Computed properties of Fr2NaScBr2Cl4 (I4/mmm)

Fr2NaScBr2Cl4 was modelled from Fr2AgBiCl6 (Fm-3m; itself a constructed crystal) by replacing 33.3% of the Cl by Br in an ordered pattern, then replacing Bi by Sc, then replacing Ag by Na.

r2SCAN: meta-GGA DFT (our DFT code), gave the structure
HSE06: hybrid DFT (our DFT code), at the r2SCAN geometry
PBEsol: plane-wave DFT (our DFT code), relaxed for itself

Computing times, on virtual CPUs of a shared AMD EPYC server
Method | k-points | One run
r2SCAN (our DFT code) | 4×4×4 | 40 s on 1 CPU
PBEsol (our DFT code) | 4×4×4 | 39 s on 1 CPU
r2SCAN+SOC (our DFT code) | 4×4×4 | 34 s on 2 CPUs
TASK (VASP) | 4×4×4 | not given
PBE0 (VASP) | 2×2×2 | not given
HSE06 (our DFT code) | 2×2×2 | 49 s on 1 CPU
One run is the wall time to compute the 10-atom cell from scratch, at fixed geometry with those k-points, plus any analysis of its bands, orbitals and charges, which differs between methods.

The formation energy's elemental references include the Br2 molecule.

The crystal is tetragonal (I4/mmm). Its primitive cell in extended XYZ format, in Å:
10
Lattice="0 5.3266 5.3266 5.5612 0 5.3266 5.5612 5.3266 0" pbc="T T T"
Br 2.891 5.327 5.327
Br 8.232 5.327 5.327
Cl 5.561 2.832 5.327
Cl 5.561 7.821 5.327
Cl 5.561 5.327 2.832
Cl 5.561 5.327 7.821
Na 0 0 0
Sc 5.561 5.327 5.327
Fr 2.781 2.663 2.663
Fr 8.342 7.99 7.99

Na has 2 Br at 2.89 and 4 Cl at 2.83 Å; Sc has 2 Br at 2.67 and 4 Cl at 2.49 Å.

At 0 K, r2SCAN finds no imaginary vibration at the zone centre.

Property | Method and value
Band gap (eV) | r2SCAN gives 3.96, HSE06 gives 5.02, PBEsol gives 3.56
Formation energy (eV/atom) | r2SCAN gives −2.292, PBEsol gives −2.040
Volume per atom (Å³) | r2SCAN gives 31.56, PBEsol gives 30.53
Mean static permittivity | r2SCAN gives 7.6, PBEsol gives 8.9
Bulk modulus (GPa) | PBEsol gives 20
Harmonic-mean hole mass (m_e) | r2SCAN gives 1.53, PBEsol gives 1.41

In r2SCAN the gap is nearly direct; the valence edge is mainly Br p and Cl p; the conduction edge is mainly Sc d.